Relaxed structures: Fe(110) on N-ended MoN(11−20) (δ-MoN structure)

The metal film is strained to fit the substrate, and the learned potential PET-MAD placed it. DFT then relaxed the substrate's upper half and the film's two nearest planes, with the rest of the film rigid.

The strained film alone (72 Fe atoms), relaxed in r2SCAN+rVV10:
72
Lattice="9.9133 0 0 0 11.2597 0 0 0 25.3566" pbc="T T F"
Fe 3.521 0.499 14.726
Fe 8.468 0.512 14.72
Fe 1.299 1.73 14.728
Fe 6.224 1.719 14.723
Fe 4.058 3 14.721
Fe 9.037 3.005 14.728
Fe 1.83 4.233 14.725
Fe 6.799 4.213 14.728
Fe 4.634 5.491 14.72
Fe 9.556 5.51 14.738
Fe 2.434 6.743 14.719
Fe 7.311 6.728 14.733
Fe 0.243 8.008 14.719
Fe 5.1 7.979 14.721
Fe 2.923 9.251 14.722
Fe 7.956 9.26 14.729
Fe 0.719 10.498 14.711
Fe 5.701 10.479 14.738
Fe 4.876 1.111 16.611
Fe 9.836 1.117 16.606
Fe 2.676 2.366 16.602
Fe 7.632 2.365 16.595
Fe 0.474 3.619 16.61
Fe 5.426 3.613 16.608
Fe 3.228 4.869 16.596
Fe 8.181 4.868 16.601
Fe 1.03 6.122 16.602
Fe 5.974 6.115 16.612
Fe 3.774 7.368 16.614
Fe 8.738 7.375 16.586
Fe 1.575 8.622 16.612
Fe 6.524 8.618 16.582
Fe 4.321 9.87 16.605
Fe 9.29 9.878 16.609
Fe 2.122 11.123 16.595
Fe 7.082 11.123 16.598
Fe 3.5 0.491 18.554
Fe 8.457 0.491 18.554
Fe 1.297 1.742 18.554
Fe 6.254 1.742 18.554
Fe 4.051 2.993 18.554
Fe 9.007 2.993 18.554
Fe 1.848 4.245 18.554
Fe 6.804 4.245 18.554
Fe 4.601 5.496 18.554
Fe 9.558 5.496 18.554
Fe 2.398 6.747 18.554
Fe 7.355 6.747 18.554
Fe 0.196 7.998 18.554
Fe 5.152 7.998 18.554
Fe 2.949 9.249 18.554
Fe 7.906 9.249 18.554
Fe 0.746 10.5 18.554
Fe 5.703 10.5 18.554
Fe 4.877 1.117 20.573
Fe 9.833 1.117 20.573
Fe 2.674 2.368 20.573
Fe 7.63 2.368 20.573
Fe 0.471 3.619 20.573
Fe 5.428 3.619 20.573
Fe 3.225 4.87 20.573
Fe 8.181 4.87 20.573
Fe 1.022 6.121 20.573
Fe 5.978 6.121 20.573
Fe 3.775 7.372 20.573
Fe 8.732 7.372 20.573
Fe 1.572 8.623 20.573
Fe 6.529 8.623 20.573
Fe 4.326 9.874 20.573
Fe 9.283 9.874 20.573
Fe 2.123 11.125 20.573
Fe 7.08 11.125 20.573

The strained film alone (72 Fe atoms), relaxed in r2SCAN+rVV10:
72
Lattice="9.9133 0 0 0 11.2597 0 0 0 25.3566" pbc="T T F"
Fe 3.874 0.75 16.196
Fe 8.83 0.75 16.196
Fe 1.671 2.001 16.196
Fe 6.627 2.001 16.196
Fe 4.424 3.252 16.196
Fe 9.381 3.252 16.196
Fe 2.221 4.503 16.196
Fe 7.178 4.503 16.196
Fe 0.019 5.754 16.196
Fe 4.975 5.754 16.196
Fe 2.772 7.005 16.196
Fe 7.729 7.005 16.196
Fe 0.569 8.256 16.196
Fe 5.526 8.256 16.196
Fe 3.323 9.507 16.196
Fe 8.28 9.507 16.196
Fe 1.12 10.758 16.196
Fe 6.077 10.758 16.196
Fe 2.497 0.121 18.084
Fe 7.454 0.121 18.084
Fe 0.294 1.372 18.084
Fe 5.251 1.372 18.084
Fe 3.048 2.623 18.084
Fe 8.004 2.623 18.084
Fe 0.845 3.874 18.084
Fe 5.801 3.874 18.084
Fe 3.598 5.125 18.084
Fe 8.555 5.125 18.084
Fe 1.395 6.376 18.084
Fe 6.352 6.376 18.084
Fe 4.149 7.627 18.084
Fe 9.106 7.627 18.084
Fe 1.946 8.878 18.084
Fe 6.903 8.878 18.084
Fe 4.7 10.129 18.084
Fe 9.657 10.129 18.084
Fe 3.861 0.774 20.049
Fe 8.817 0.774 20.049
Fe 1.658 2.025 20.049
Fe 6.614 2.025 20.049
Fe 4.411 3.276 20.049
Fe 9.368 3.276 20.049
Fe 2.208 4.527 20.049
Fe 7.165 4.527 20.049
Fe 0.005 5.778 20.049
Fe 4.962 5.778 20.049
Fe 2.759 7.029 20.049
Fe 7.716 7.029 20.049
Fe 0.556 8.28 20.049
Fe 5.513 8.28 20.049
Fe 3.31 9.531 20.049
Fe 8.266 9.531 20.049
Fe 1.107 10.783 20.049
Fe 6.063 10.783 20.049
Fe 2.484 0.148 22.068
Fe 7.44 0.148 22.068
Fe 0.281 1.399 22.068
Fe 5.237 1.399 22.068
Fe 3.034 2.651 22.068
Fe 7.991 2.651 22.068
Fe 0.832 3.901 22.068
Fe 5.788 3.901 22.068
Fe 3.585 5.153 22.068
Fe 8.542 5.153 22.068
Fe 1.382 6.404 22.068
Fe 6.339 6.404 22.068
Fe 4.136 7.655 22.068
Fe 9.092 7.655 22.068
Fe 1.933 8.906 22.068
Fe 6.89 8.906 22.068
Fe 4.687 10.157 22.068
Fe 9.643 10.157 22.068

The substrate's slab alone (48 Mo and 48 N atoms), relaxed in r2SCAN+rVV10:
96
Lattice="9.9133 0 0 0 11.2597 0 0 0 25.3566" pbc="T T F"
N 1.543 1.341 5.5
N 6.487 1.341 5.532
N 3.425 4.157 5.532
N 8.369 4.157 5.5
N 1.543 6.97 5.5
N 6.487 6.971 5.532
N 3.425 9.786 5.532
N 8.369 9.787 5.5
Mo 0.164 2.721 5.664
Mo 5.072 2.771 5.676
Mo 9.75 5.536 5.665
Mo 4.842 5.586 5.676
Mo 0.164 8.351 5.664
Mo 5.072 8.401 5.676
Mo 4.842 11.216 5.676
Mo 9.75 11.166 5.665
Mo 2.514 0.013 6.649
Mo 2.514 5.643 6.649
Mo 7.398 2.829 6.65
Mo 7.398 8.459 6.65
Mo 7.464 -0.001 6.88
N 4.072 1.442 6.888
N 9.051 1.497 6.86
Mo 2.448 2.814 6.882
N 0.861 4.311 6.861
N 5.84 4.258 6.889
Mo 7.464 5.629 6.88
N 4.072 7.072 6.888
N 9.051 7.127 6.86
Mo 2.448 8.444 6.882
N 0.861 9.941 6.861
N 5.84 9.887 6.889
Mo 9.777 0.009 8.288
N 1.652 1.276 8.288
N 6.608 1.454 8.288
Mo 0.136 2.824 8.288
Mo 4.957 2.795 8.288
N 8.261 4.091 8.288
N 3.305 4.269 8.288
Mo 4.957 5.61 8.288
Mo 9.777 5.639 8.288
N 1.652 6.906 8.288
N 6.608 7.084 8.288
Mo 4.957 8.425 8.288
Mo 0.136 8.454 8.288
N 8.261 9.72 8.288
N 3.305 9.899 8.288
Mo 4.957 11.239 8.288
Mo 7.503 0.009 9.601
Mo 2.41 2.824 9.601
Mo 7.503 5.639 9.601
Mo 2.41 8.454 9.601
N 4.139 1.455 9.744
N 5.774 4.269 9.744
N 4.139 7.084 9.744
N 5.774 9.899 9.744
Mo 2.595 0.003 9.759
N 9.147 1.442 9.773
Mo 7.317 2.818 9.758
N 0.765 4.256 9.775
Mo 2.595 5.632 9.76
N 9.148 7.071 9.774
Mo 7.318 8.448 9.759
N 0.765 9.886 9.775
N 6.642 1.311 11.149
N 3.273 4.124 11.149
N 6.641 6.94 11.15
N 3.273 9.756 11.149
Mo 0.043 0.018 11.199
Mo 4.799 0.062 11.222
Mo 9.872 2.826 11.201
Mo 5.114 2.876 11.224
Mo 0.044 5.645 11.2
Mo 4.798 5.692 11.221
Mo 5.112 8.506 11.223
Mo 9.871 8.458 11.201
N 0.993 1.391 12.436
N 8.925 4.203 12.429
N 0.993 7.023 12.432
N 8.925 9.834 12.432
N 3.952 1.469 12.514
Mo 2.445 2.79 12.48
Mo 7.403 2.792 12.496
N 5.963 4.278 12.513
Mo 2.512 5.611 12.496
Mo 7.467 5.602 12.477
N 3.955 7.099 12.514
Mo 2.446 8.421 12.48
Mo 7.402 8.426 12.494
N 5.964 9.912 12.514
Mo 2.511 11.24 12.499
Mo 7.471 11.234 12.479
N 7.578 1.357 13.704
N 2.34 4.177 13.703
N 7.58 6.985 13.696
N 2.337 9.807 13.706
